Relaxed surfaces of Si11P3Rb (P2/m)

Miller indices refer to the conventional cell with roughly a = 9.4 Å, b = 3.7 Å, c = 19.3 Å, beta = 101.2°. A slab's termination, or an adsorbate's site, needn't be the most stable one. Unless it was free, the lattice is the bulk crystal's, which may come from another functional.

A (001) slab (6 P, 2 Rb and 22 Si atoms), relaxed in r2SCAN+rVV10:
30
Lattice="3.7047 0 0 0 9.2926 0 0 0 33.2096" pbc="T T F"
Rb 0 4.938 8.237
P 1.852 7.732 8.62
Si 0 8.316 9.778
P 0 1.343 9.854
P 1.852 4.197 10.976
Si 1.852 1.922 11.098
Si 0 7.367 11.966
Si 0 4.999 12.108
Si 1.852 8.052 13.199
Si 1.852 1.094 13.27
Si 0 4.239 14.339
Si 0 1.905 14.398
Si 1.852 7.348 15.434
Si 1.852 5.028 15.492
Si 0 1.165 16.623
Si 0 8.128 16.586
Si 1.852 4.265 17.718
Si 1.852 1.945 17.775
Si 0 7.388 18.812
Si 0 5.053 18.871
Si 1.852 8.199 19.94
Si 1.852 1.24 20.01
Si 0 4.294 21.102
Si 0 1.926 21.244
Si 1.852 7.37 22.112
P 1.852 5.095 22.233
Si 0 0.976 23.432
P 0 7.949 23.355
P 1.852 1.56 24.59
Rb 0 4.355 24.973

A (21-2) slab (24 P, 8 Rb and 88 Si atoms), relaxed in r2SCAN+rVV10 with the first 47 atoms held:
120
Lattice="11.8849 0 0 4.0383 19.505 0 0 0 27.255" pbc="T T F"
P 3.92 7.95 11.537
Si 11.758 2.257 11.62
Si 5.624 16.042 11.56
P 7.378 9.117 11.735
Si 9.185 17.249 11.835
Si 3.464 3.427 11.926
Rb 10.849 9.964 11.997
Rb 5.412 11.932 12.076
Si 12.796 18.469 12.148
Si 7.076 4.647 12.239
P 8.883 12.779 12.339
Si 0.464 0.134 12.453
Si 10.637 5.854 12.514
P 12.34 13.946 12.537
Si 4.046 1.313 12.75
P 3.87 15.061 12.709
Si 2.281 6.915 12.787
Si 7.634 2.526 13.045
Si 5.726 8.176 12.96
Si 7.473 16.226 13.024
Si 11.216 3.72 13.339
Si 11.01 17.511 13.267
Si 14.62 18.654 13.591
Si 2.94 4.863 13.664
Si 2.279 0.343 13.885
Si 6.478 6.148 13.906
Si 8.224 14.198 13.971
Si 11.67 15.459 14.143
Si 5.866 1.556 14.181
P 10.08 7.313 14.222
P 13.495 8.428 14.394
Si 15.199 16.52 14.417
Si 9.448 2.735 14.477
P 5.068 9.595 14.592
Si 6.875 17.727 14.691
Si 1.155 3.905 14.782
Rb 8.539 10.442 14.854
Rb 3.102 12.41 14.933
Si 10.486 18.947 15.005
Si 4.766 5.125 15.096
P 6.573 13.257 15.195
Si 10.04 0.612 15.31
Si 8.327 6.332 15.371
P 10.031 14.424 15.393
Si 1.737 1.792 15.607
Si 11.856 7.393 15.644
P 13.446 15.539 15.565
Si 4.117 15.649 8.343
Si 10.041 0.153 8.413
P 2.74 6.226 8.423
Si 7.641 16.556 8.618
Si 11.955 18.827 8.598
Si 2.921 1.776 8.738
Si 6.748 4.468 8.731
P 6.297 6.741 8.69
Si 12.555 14.342 8.834
Si 10.636 5.834 8.942
Rb 13.313 9.338 8.935
Rb 8.04 12.437 8.858
Si 5.223 2.674 8.997
P 9.911 7.889 9.05
Si 11.604 16.534 8.969
Si 9.105 4.082 9.261
Si 15.232 17.761 9.255
P 14.699 14.039 9.36
P 11.372 12.65 9.527
P 6.035 15.15 9.524
Si 7 18.906 9.488
Si 12.979 5.386 9.651
Si 6.443 0.766 9.782
Si 4.366 6.361 9.928
Si 9.958 1.946 10.037
Si 9.591 15.908 10.014
Si 7.93 7.499 10.205
Si 1.699 3.135 10.352
Si 13.377 17.07 10.46
Si 5.113 18.222 10.732
Si 5.239 4.368 10.81
Si 8.697 19.355 11.011
Si 8.813 5.565 11.112
Si 10.425 13.915 11.17
Si 8.191 1.102 11.305
Si 13.946 15.03 11.346
P 12.393 6.807 11.393
Si 3.406 8.66 15.741
Si 5.131 16.815 15.846
Si 5.302 2.95 15.952
Si 8.69 18.067 16.066
Si 8.847 4.203 16.191
Si 12.342 19.153 16.447
Si 12.439 5.287 16.553
Si 6.004 14.872 16.721
Si 4.223 6.732 16.79
Si 11.772 0.921 16.918
Si 9.399 16.067 16.916
Si 3.558 1.984 17.187
Si 13.004 17.032 17.208
P 7.985 7.516 17.264
Si 7.158 3.112 17.415
P 11.141 8.475 17.435
P 2.73 10.041 17.4
Si 2.64 5.285 17.603
Si 10.555 4.505 17.736
Si 4.847 18.285 17.719
Rb 5.997 10.624 17.921
P 4.041 14.48 17.891
Si 15.242 16.562 17.992
Si 8.318 19.327 17.972
P 7.604 15.557 18.234
Si 8.311 1.217 18.292
Si 6.039 6.815 18.304
Si 5.677 4.563 18.438
Rb 12.713 13.264 18.368
P 11.071 16.755 18.441
Si 9.84 6.826 18.481
Si 12.788 9.629 18.509
Si 10.647 19.077 18.48
Si 10.662 2.183 18.705
Si 3.549 3.66 18.893
Si 6.844 17.689 18.998

A (100) slab (12 P, 4 Rb and 44 Si atoms), relaxed in r2SCAN+rVV10:
60
Lattice="3.7047 0 0 0 19.6752 0 0 0 33.8004" pbc="T T F"
Si 1.852 19.111 7.903
Si 0 17.82 8.363
Si 0 15.639 9.031
P 1.852 7.408 9.22
P 1.852 14.263 9.162
Si 0 4.178 9.782
Si 1.852 0.62 9.997
Si 0 6.486 10.14
Rb 0 10.042 10.236
Si 1.852 2.976 10.298
Si 0 17.179 10.944
Si 0 19.526 11.166
Si 1.852 14.123 11.466
Si 1.852 16.35 12.043
P 0 12.97 12.212
P 0 7.013 12.387
Si 1.852 3.544 12.623
Si 1.852 5.857 13.126
Si 0 0.308 13.467
Si 0 2.644 13.715
Si 1.852 16.723 14.313
Si 0 13.323 14.526
Si 1.852 19.044 14.5
Si 0 15.621 15.175
P 1.852 6.395 15.337
P 1.852 12.279 15.306
Rb 0 9.351 15.397
Si 0 3.109 16.019
Si 0 5.445 16.326
Si 1.852 19.49 16.772
Si 1.852 2.135 17.028
Si 0 16.18 17.475
Si 0 18.516 17.782
Rb 0 12.274 18.404
P 1.852 9.346 18.494
P 1.852 15.23 18.464
Si 0 6.004 18.626
Si 1.852 2.581 19.3
Si 0 8.302 19.274
Si 1.852 4.902 19.487
Si 0 18.981 20.086
Si 0 1.641 20.333
Si 1.852 15.768 20.674
Si 1.852 18.081 21.177
P 0 14.612 21.414
P 0 8.654 21.589
Si 1.852 5.274 21.757
Si 1.852 7.501 22.335
Si 0 2.099 22.635
Si 0 4.446 22.856
Si 1.852 18.649 23.502
Rb 0 11.583 23.565
Si 0 15.139 23.661
Si 1.852 1.33 23.803
Si 0 17.446 24.019
P 1.852 7.361 24.638
P 1.852 14.217 24.58
Si 0 5.986 24.769
Si 0 3.805 25.437
Si 1.852 2.513 25.898

A (100) slab (18 P, 6 Rb and 66 Si atoms), relaxed in r2SCAN+rVV10:
90
Lattice="3.7047 0 0 0 19.6752 0 0 0 42.8862" pbc="T T F"
Si 1.852 19.087 7.887
Si 0 17.798 8.352
Si 0 15.625 9.044
P 1.852 7.412 9.198
P 1.852 14.25 9.185
Si 0 4.178 9.764
Si 1.852 0.609 9.973
Si 0 6.49 10.118
Rb 0 10.063 10.188
Si 1.852 2.97 10.269
Si 0 17.172 10.949
Si 0 19.52 11.145
Si 1.852 14.121 11.489
Si 1.852 16.353 12.059
P 0 12.969 12.239
P 0 7.016 12.363
Si 1.852 3.552 12.593
Si 1.852 5.862 13.109
Si 0 0.322 13.441
Si 0 2.654 13.686
Si 1.852 16.748 14.328
Si 1.852 19.072 14.484
Si 0 13.346 14.552
Si 0 15.643 15.186
P 1.852 6.41 15.318
Rb 0 9.395 15.256
P 1.852 12.322 15.35
Si 0 3.128 15.988
Si 0 5.455 16.307
Si 1.852 19.527 16.754
Si 1.852 2.181 17.025
Si 0 16.175 17.492
Si 0 18.531 17.739
P 1.852 9.339 18.254
Rb 0 12.219 18.516
P 1.852 15.204 18.48
Si 0 6.036 18.603
Si 0 8.35 19.099
Si 1.852 2.687 19.295
Si 1.852 5.009 19.558
Si 0 19.066 20.013
Si 0 1.721 20.298
Si 1.852 15.827 20.671
Si 1.852 18.125 21.036
P 0 8.824 21.36
P 0 14.75 21.526
Si 1.852 5.449 21.85
Si 1.852 7.748 22.215
Si 0 2.178 22.588
Si 0 4.508 22.873
Si 1.852 18.565 23.328
Si 1.852 1.212 23.591
Si 0 15.224 23.787
Si 0 17.538 24.283
P 1.852 8.37 24.406
Rb 0 11.355 24.37
P 1.852 14.235 24.632
Si 0 5.043 25.147
Si 0 7.399 25.395
Si 1.852 1.718 25.861
Si 1.852 4.047 26.133
Si 0 18.119 26.58
Si 0 0.772 26.898
P 1.852 11.252 27.536
Rb 0 14.179 27.63
P 1.852 17.164 27.568
Si 0 7.932 27.7
Si 0 10.229 28.334
Si 1.852 4.502 28.403
Si 1.852 6.826 28.558
Si 0 1.245 29.2
Si 0 3.577 29.445
Si 1.852 17.712 29.777
Si 1.852 0.347 30.293
P 0 16.558 30.523
P 0 10.605 30.647
Si 1.852 7.221 30.828
Si 1.852 9.454 31.397
Si 0 4.054 31.741
Si 0 6.402 31.937
Si 1.852 0.929 32.617
Rb 0 13.511 32.698
Si 0 17.084 32.768
Si 1.852 3.29 32.913
Si 0 19.397 33.122
P 1.852 9.324 33.701
P 1.852 16.162 33.688
Si 0 7.95 33.842
Si 0 5.776 34.534
Si 1.852 4.487 34.999

A (31-3) slab (30 P, 10 Rb and 110 Si atoms), relaxed in r2SCAN+rVV10:
150
Lattice="14.487 0 0 3.313 19.6412 0 0 0 27.6743" pbc="T T F"
Si 9.347 16.275 8.211
Si 14.003 2.23 8.341
Si 13.673 17.385 8.352
Rb 15.145 10.831 8.586
Si 4.413 18.139 8.599
Si 6.526 19.035 8.582
Si 11.774 5.593 8.832
P 13.388 7.278 8.808
Si 14.417 15.249 8.755
P 12.98 13.632 8.863
P 2.804 6.835 8.992
Si 4.155 15.795 8.965
Si 5.088 13.608 9.052
Si 1.736 2.943 9.246
Si 3.296 4.695 9.204
Si 11.49 16.941 9.33
Si 17.14 19.591 9.261
Rb 6.264 8.06 9.38
Si 6.753 1.059 9.478
P 7.595 4.85 9.575
P 3.889 11.86 9.584
Si 8.373 2.652 9.699
Si 8.784 14.66 9.721
Si 16.562 15.032 9.743
Si 7.631 17.232 9.694
Si 12.541 3.516 9.776
Si 15.218 6.478 9.78
Si 15.105 18.486 9.966
P 7.041 13.221 10.113
Si 2.68 1.02 10.238
Si 5.432 4.437 10.445
P 10.648 6.817 10.398
Si 12.113 14.986 10.455
Si 10.545 2.495 10.598
Si 5.649 16.39 10.727
Si 10.833 18.75 10.696
P 13.898 8.018 10.944
Si 1.204 4.55 10.971
Rb 12.093 10.982 10.978
Si 2.605 13.088 11.002
Si 0.716 0.202 11.178
Si 15.65 16.573 11.237
Si 6.034 2.36 11.329
Si 8.903 5.689 11.326
P 10.211 13.953 11.312
Si 10.924 0.356 11.563
Si 8.929 17.689 11.592
Si 13.736 3.639 11.793
P 4.675 6.074 11.876
Rb 3.136 9.209 11.94
P 15.404 11.961 11.931
Si 6.013 14.401 11.864
Si 4.083 1.396 12.079
Si 13.768 15.426 12.104
Si 12.092 7.122 12.152
Si 4.616 17.857 12.232
Si 9.565 3.732 12.369
Si 12.313 19.053 12.479
P 7.878 7.282 12.626
Si 2.775 5.043 12.668
P 4.167 13.301 12.695
Si 9.369 15.589 12.675
Si 14.269 1.612 12.768
Si 17.149 16.849 13.003
Si 7.552 2.782 13.103
Si 7.972 19.065 13.191
Si 12.832 5.171 13.268
Si 14.375 13.451 13.292
Rb 9.242 11.44 13.438
Si 12.309 0.649 13.493
Si 12.781 16.99 13.493
Si 3.231 2.946 13.616
Si 6.107 6.232 13.617
P 11.216 8.642 13.56
P 7.508 14.529 13.591
P 1.766 6.551 14.084
P 12.544 12.437 14.114
Si 3.166 14.848 14.057
Si 6.043 18.133 14.058
Si 8.139 0.789 14.181
Si 10.979 4.089 14.181
Rb 14.518 9.639 14.236
Si 9.386 7.629 14.383
Si 10.929 15.909 14.407
Si 1.302 2.014 14.484
Si 16.209 18.297 14.571
Si 6.612 4.23 14.672
Si 9.491 19.467 14.907
Si 14.392 5.49 15
P 5.106 7.778 14.979
P 15.882 13.797 15.048
Si 6.499 16.037 15.006
Si 11.447 2.027 15.195
Si 14.196 17.347 15.306
Si 4.658 3.223 15.442
Si 11.669 13.958 15.522
Si 1.878 0.042 15.596
Si 9.993 5.654 15.571
P 8.356 9.119 15.744
Rb 6.138 11.87 15.734
Si 3.261 6.678 15.811
P 4.598 15.005 15.799
Si 10.025 17.441 15.882
Si 9.524 1.082 16.111
Si 14.832 3.391 16.082
Si 14.857 15.39 16.349
Si 3.239 18.719 16.346
Si 8.111 4.506 16.437
P 13.55 7.126 16.362
Si 5.245 1.236 16.497
Si 6.669 7.991 16.672
Rb 11.668 10.098 16.696
P 9.862 13.062 16.73
Si 8.07 16.529 16.704
Si 3.625 4.689 16.948
Si 12.927 2.33 16.978
Si 13.216 18.584 17.076
Si 11.648 6.093 17.219
Si 3.842 16.642 17.229
P 13.113 14.263 17.276
Si 3.28 0.418 17.436
P 2.233 7.858 17.561
Si 8.655 2.593 17.708
Si 7.198 6.048 17.931
Si 8.543 14.601 17.895
Si 11.219 17.563 17.898
Si 1.643 3.848 17.981
Si 14.977 6.419 17.953
Si 15.387 18.427 17.976
P 5.385 9.22 18.09
P 16.166 16.229 18.099
Si 13.695 0.379 18.196
Si 12.271 4.138 18.344
Rb 3.009 13.019 18.294
Si 6.621 1.488 18.413
Si 7.538 18.137 18.428
Si 5.978 16.385 18.471
Si 4.186 7.471 18.622
Si 5.118 5.284 18.709
P 6.47 14.244 18.682
P 10.781 7.448 18.812
Si 11.986 15.486 18.842
Si 9.343 5.83 18.919
P 10.373 13.801 18.866
Si 2.748 2.044 19.092
Si 4.861 2.94 19.075
Rb 8.616 10.248 19.088
Si 10.088 3.694 19.323
Si 9.758 18.85 19.333
Si 14.413 4.804 19.463

A (11-1) slab (18 P, 6 Rb and 66 Si atoms), relaxed in r2SCAN+rVV10 with the first 30 atoms held:
90
Lattice="10.0038 0 0 4.7976 19.3322 0 0 0 25.6736" pbc="T T F"
Si 1.808 4.625 11.389
Si 3.882 12.597 11.428
Si 10.151 18.236 11.374
P 9.4 13.671 11.527
Si 1.081 0.044 11.553
Si 7.511 5.589 11.574
Rb 4.257 8.78 11.957
Si 6.57 17.194 12.047
Si 8.295 3.462 12.1
Si 12.307 18.291 12.233
Si 4.005 4.652 12.267
P 6.029 12.669 12.28
P 10.823 8.054 12.656
Si 12.97 16.103 12.716
Si 4.693 2.449 12.761
Si 8.737 17.224 12.912
Si 10.464 3.57 12.958
P 12.611 11.619 13.018
Si 1.123 1.381 13.441
P 7.401 7.003 13.393
Si 9.425 15.021 13.407
Si 6.859 2.479 13.626
Si 5.135 16.211 13.574
Rb 9.173 10.892 13.717
Si 7.551 0.297 14.12
P 4.03 6.002 14.146
Si 5.918 14.083 14.099
Si 9.547 7.076 14.246
Si 3.279 1.437 14.299
Si 11.622 15.047 14.285
Si 7.795 5.288 7.832
Si 6.667 18.702 7.857
P 8.965 14.577 7.996
Rb 5.574 8.175 8.142
Si 14.391 17.945 8.547
Si 8.092 16.781 8.632
Si 12.104 18.757 8.628
Si 3.257 4.996 8.674
P 7.586 12.949 8.71
Si 5.324 13.384 8.765
Si 5.634 4.327 8.912
Si 9.351 3.865 8.981
Si 6.136 1.833 9.093
P 2.531 7.055 9.214
Si 4.497 15.572 9.228
Si 1.72 3.334 9.364
Si 10.34 17.154 9.361
P 4.345 11.531 9.465
Si 2.373 0.928 9.761
P 8.924 6.007 9.873
Rb 10.921 10.798 9.943
Si 10.507 14.852 9.875
Si 8.197 2.175 10.172
Si 6.604 15.925 10.193
Si 13.708 19.259 10.594
Si 4.596 1.099 10.749
Si 12.899 14.694 10.741
P 5.442 5.689 10.771
Si 7.277 13.831 10.811
Si 10.991 6.688 10.853
Si 12.442 12.985 14.82
Si 10.535 4.978 14.933
Si 6.152 5.841 14.863
P 7.987 13.983 14.902
Si 8.834 18.574 14.924
Si 9.725 0.413 15.08
Si 6.826 3.748 15.481
Si 5.233 17.497 15.502
Rb 2.509 8.874 15.73
Si 2.923 4.82 15.799
P 4.506 13.665 15.801
Si 11.056 18.744 15.913
P 9.085 8.141 16.209
Si 3.09 2.519 16.313
Si 11.71 16.339 16.31
Si 8.932 4.1 16.446
P 10.898 12.618 16.46
Si 7.294 17.839 16.58
Si 4.078 15.808 16.693
Si 7.795 15.346 16.762
Si 8.106 6.289 16.909
Si 1.326 0.915 17.046
Si 5.338 2.891 17.042
P 5.844 6.724 16.964
Si 10.173 14.676 17
Si 9.043 1.727 17.126
Rb 7.855 11.498 17.531
P 4.465 5.096 17.678
Si 6.762 0.971 17.816
Si 5.634 14.385 17.841

A (11-1) slab (18 P, 6 Rb and 66 Si atoms), relaxed in r2SCAN+rVV10 with the first 30 atoms held:
90
Lattice="10.0038 0 0 4.7976 19.3322 0 0 0 25.6736" pbc="T T F"
Si 1.808 4.625 11.389
Si 3.882 12.597 11.428
Si 10.151 18.236 11.374
P 9.4 13.671 11.527
Si 1.081 0.044 11.553
Si 7.511 5.589 11.574
Rb 4.257 8.78 11.957
Si 6.57 17.194 12.047
Si 8.295 3.462 12.1
Si 12.307 18.291 12.233
Si 4.005 4.652 12.267
P 6.029 12.669 12.28
P 10.823 8.054 12.656
Si 12.97 16.103 12.716
Si 4.693 2.449 12.761
Si 8.737 17.224 12.912
Si 10.464 3.57 12.958
P 12.611 11.619 13.018
Si 1.123 1.381 13.441
P 7.401 7.003 13.393
Si 9.425 15.021 13.407
Si 6.859 2.479 13.626
Si 5.135 16.211 13.574
Rb 9.173 10.892 13.717
Si 7.551 0.297 14.12
P 4.03 6.002 14.146
Si 5.918 14.083 14.099
Si 9.547 7.076 14.246
Si 3.279 1.437 14.299
Si 11.622 15.047 14.285
Si 7.795 5.286 7.834
Si 6.66 18.697 7.867
P 8.955 14.577 8.003
Rb 5.539 8.201 8.104
Si 14.369 17.945 8.542
Si 3.252 5.001 8.628
Si 5.281 13.379 8.645
Si 8.082 16.777 8.633
Si 12.079 18.771 8.637
P 7.561 12.954 8.72
Si 5.639 4.322 8.89
Si 9.362 3.87 8.979
Si 6.154 1.822 9.129
P 2.522 7.055 9.195
Si 4.49 15.574 9.235
Si 1.727 3.344 9.362
Si 10.331 17.158 9.358
P 4.328 11.552 9.451
Si 2.368 0.936 9.755
P 8.926 6.01 9.875
Rb 10.927 10.778 9.939
Si 10.508 14.855 9.877
Si 8.219 2.175 10.174
Si 6.596 15.92 10.198
Si 13.712 19.254 10.595
Si 12.896 14.694 10.745
Si 4.587 1.092 10.754
P 5.445 5.661 10.758
Si 7.28 13.828 10.81
Si 11.003 6.693 10.853
Si 12.431 12.98 14.821
Si 10.538 4.979 14.929
Si 6.15 5.844 14.863
P 7.985 14.011 14.915
Si 8.843 18.581 14.92
Si 9.721 0.419 15.079
Si 6.833 3.752 15.476
Si 5.21 17.498 15.5
Rb 2.503 8.895 15.734
Si 2.922 4.818 15.797
P 4.504 13.662 15.799
Si 11.062 18.736 15.918
P 9.101 8.121 16.223
Si 3.099 2.515 16.316
Si 11.702 16.329 16.312
Si 8.939 4.098 16.439
P 10.907 12.618 16.478
Si 7.276 17.851 16.545
Si 4.068 15.803 16.695
Si 7.79 15.351 16.784
Si 1.351 0.901 17.037
Si 5.347 2.895 17.041
Si 8.149 6.294 17.028
P 5.868 6.718 16.954
Si 10.177 14.672 17.046
Si 9.064 1.727 17.131
Rb 7.89 11.472 17.569
P 4.474 5.096 17.671
Si 6.77 0.976 17.806
Si 5.635 14.387 17.84

A (11-3) slab (24 P, 8 Rb and 88 Si atoms), relaxed in r2SCAN+rVV10 with the first 44 atoms held:
120
Lattice="10.0038 0 0 2.0538 21.1526 0 0 0 28.1768" pbc="T T F"
P 1.286 9.519 11.874
Rb 10.145 12.869 12.033
P 8.495 15.899 12.118
Si 7.506 19.553 12.206
Si 4.765 2.236 12.344
Si 11.807 18.58 12.343
Si 9.033 1.137 12.524
Si 4.116 6.017 12.523
Si 8.383 4.919 12.703
Si 3.395 9.727 12.704
Si 7.696 8.754 12.841
P 6.707 12.408 12.93
Rb 5.057 15.438 13.014
P 3.912 18.788 13.173
Si 1.195 1.446 13.333
Si 8.399 17.74 13.426
Si 5.428 0.322 13.51
Si 0.535 5.249 13.497
Si 4.807 4.112 13.697
Si 9.893 9.063 13.663
Si 4.179 7.884 13.89
P 3.285 11.653 13.967
P 10.545 18.085 14.209
Si 7.597 0.702 14.287
Si 6.969 4.473 14.48
Si 3.937 20.674 14.514
Si 1.237 3.336 14.68
Si 6.348 8.264 14.667
Si 10.581 7.14 14.844
Si 5.431 11.998 14.751
P 9.918 10.949 15.004
Rb 8.773 14.3 15.163
P 7.123 17.33 15.247
Si 6.134 20.983 15.336
Si 3.393 3.666 15.474
Si 10.435 20.011 15.473
Si 7.661 2.568 15.654
Si 2.744 7.448 15.653
Si 7.011 6.35 15.833
Si 2.023 11.157 15.834
Si 6.324 10.185 15.971
P 5.335 13.839 16.059
Rb 3.685 16.868 16.144
P 2.54 20.219 16.302
Si 11.597 18.764 7.851
P 2.261 15.383 8.213
Si 8.201 5.144 8.284
Si 3.452 5.061 8.367
Si 6.506 20.877 8.416
Rb 1.193 10.448 8.475
Si 8.893 1.355 8.725
P 3.007 7.427 8.788
P 10.382 14.904 8.929
Si 6.987 18.703 8.875
Si 9.412 18.29 9.041
Si 6.485 0.817 9.202
Si 5.808 4.699 9.243
Si 2.362 20.679 9.163
Si 9.625 3.511 9.318
Si 7.361 8.775 9.258
Si 2.857 17.309 9.323
Si 9.009 7.065 9.512
Rb 6.731 14.071 9.674
Si 4.968 8.211 9.817
P 8.018 10.741 9.903
P 5.211 17.47 9.859
Si 4.656 21.134 9.958
Si 1.98 3.884 10.055
Si 6.159 2.733 10.516
Si 1.321 7.54 10.488
Si 9.919 16.493 10.53
Si 9.009 20.082 10.5
Si 5.674 6.314 10.883
P 4.614 10.199 10.858
Si 11.179 20.443 11.171
Si 8.356 3.021 11.283
P 2.024 16.632 11.325
Si 5.258 19.266 11.337
Si 2.589 1.925 11.377
Si 7.811 6.862 11.546
Si 1.921 5.606 11.669
Si 6.691 10.572 11.726
Si 9.855 2.979 16.508
Si 7.139 19.166 16.451
Si 3.965 1.723 16.631
Si 9.187 6.66 16.8
Si 8.572 10.472 16.84
Si 3.42 5.564 16.894
P 1.802 13.106 16.852
Si 2.651 9.295 17.005
Si 6.102 2.272 17.294
P 9.216 19.538 17.319
Si 3.911 13.245 17.647
Si 0.452 1.045 17.689
Si 5.617 5.852 17.66
Si 4.821 9.656 17.676
Si 9.796 4.701 18.122
Si 9.174 8.604 18.219
P 8.619 12.268 18.317
P 5.812 18.996 18.274
Si 6.809 0.375 18.36
Rb 7.099 15.666 18.503
Si 2.767 1.52 18.664
Si 5.969 3.886 18.934
Si 2.151 5.074 18.858
Si 10.973 12.429 18.854
Si 6.469 20.962 18.919
Si 5.291 7.768 18.974
Si 1.465 9.059 19.014
Si 4.418 11.448 19.135
P 3.448 14.834 19.248
Si 6.843 11.035 19.301
P 8.769 1.159 19.389
Si 2.883 7.23 19.452
Rb 2.633 19.29 19.702
Si 8.324 3.525 19.81
Si 7.324 8.861 19.761
Si 3.576 3.442 19.893
P 1.565 14.355 19.964
Si 2.233 10.974 20.325

A (21-2) slab (24 P, 8 Rb and 88 Si atoms), relaxed in r2SCAN+rVV10 with the first 48 atoms held:
120
Lattice="11.8849 0 0 4.0383 19.505 0 0 0 27.0753" pbc="T T F"
Si 0.91 0.121 11.396
P 5.124 5.879 11.437
P 8.539 6.994 11.609
Si 10.243 15.085 11.632
Si 4.492 1.301 11.692
P 11.997 8.161 11.807
Si 13.804 16.293 11.907
Si 8.083 2.471 11.998
Rb 3.583 9.008 12.07
Rb 10.031 10.975 12.149
Si 5.53 17.513 12.22
Si 11.695 3.69 12.311
P 13.502 11.822 12.411
Si 9.122 18.682 12.526
Si 3.371 4.898 12.586
P 5.075 12.99 12.609
Si 8.665 0.357 12.822
P 8.489 14.104 12.781
Si 6.9 5.959 12.859
Si 10.346 7.22 13.032
Si 0.368 1.569 13.118
Si 12.092 15.269 13.097
Si 3.745 16.555 13.339
Si 3.95 2.764 13.412
Si 7.56 3.906 13.736
Si 7.354 17.697 13.664
Si 11.097 5.192 13.979
Si 12.843 13.242 14.043
Si 10.936 18.892 13.958
Si 4.404 14.502 14.216
Si 10.485 0.599 14.253
P 2.815 6.357 14.294
Si 2.182 1.779 14.549
P 6.23 7.472 14.466
Si 7.933 15.564 14.489
P 9.687 8.639 14.664
Si 11.494 16.771 14.764
Si 5.774 2.949 14.855
Rb 13.158 9.486 14.926
Rb 7.721 11.454 15.006
Si 15.106 17.991 15.077
Si 9.385 4.169 15.168
P 11.192 12.301 15.268
Si 12.946 5.376 15.443
Si 6.812 19.161 15.383
P 14.65 13.468 15.466
P 6.18 14.582 15.638
Si 6.356 0.835 15.679
Si 14.956 17.777 8.116
P 7.374 5.229 8.496
Si 5.745 11.84 8.509
Si 7.396 1.234 8.567
Rb 5.839 8.256 8.635
Si 8.724 14.412 8.633
Si 12.814 16.936 8.65
Si 12.506 14.647 8.676
Si 11.415 3.505 8.832
P 10.939 5.77 8.789
Si 8.376 18.944 8.824
Si 3.366 4.863 9.016
Si 9.812 1.833 9.072
P 2.617 6.911 9.097
Rb 12.552 10.841 9.069
Si 7.954 16.671 9.232
Si 1.891 3.073 9.349
Si 3.965 16.13 9.379
Si 11.378 18.519 9.493
P 3.909 11.404 9.582
Si 5.701 4.457 9.739
P 7.364 12.9 9.706
P 10.626 13.866 9.778
Si 15.011 19.401 9.873
Si 8.989 5.418 10.006
Si 2.75 0.896 10.125
Si 14.301 14.672 10.213
Si 12.555 6.527 10.291
Si 6.302 2.255 10.441
Si 6.036 16.134 10.44
Si 9.736 17.31 10.737
Si 9.845 3.443 10.901
Si 13.241 18.42 11.049
Si 1.56 4.587 11.186
Si 3.271 12.767 11.265
Si 6.64 14.115 11.425
Si 4.664 6.346 15.65
Si 8.033 7.695 15.81
Si 9.744 15.874 15.889
Si 9.948 2.042 16.027
Si 13.344 17.018 16.174
Si 1.568 3.152 16.338
Si 5.268 4.328 16.635
Si 5.002 18.207 16.634
Si 10.634 13.934 16.784
Si 8.888 5.79 16.862
Si 4.516 0.06 16.95
Si 14.2 15.043 17.07
Si 8.178 1.06 17.202
P 12.563 6.596 17.298
Si 5.604 16.004 17.336
P 3.941 7.561 17.369
P 7.395 9.057 17.493
Si 11.811 1.942 17.582
Si 7.339 4.331 17.696
Si 9.414 17.388 17.726
Si 3.35 3.79 17.843
Rb 10.637 9.62 18.006
P 8.687 13.55 17.979
Si 13.377 18.628 18.003
Si 7.938 15.598 18.059
Si 11.774 16.956 18.243
Si 2.928 1.517 18.251
P 12.25 14.691 18.286
Si 10.375 3.526 18.425
Si 10.683 5.814 18.399
Si 2.58 6.049 18.443
Rb 5.465 12.205 18.441
Si 15.793 19.228 18.508
Si 5.559 8.622 18.566
P 3.93 15.232 18.579
Si 8.233 2.685 18.96
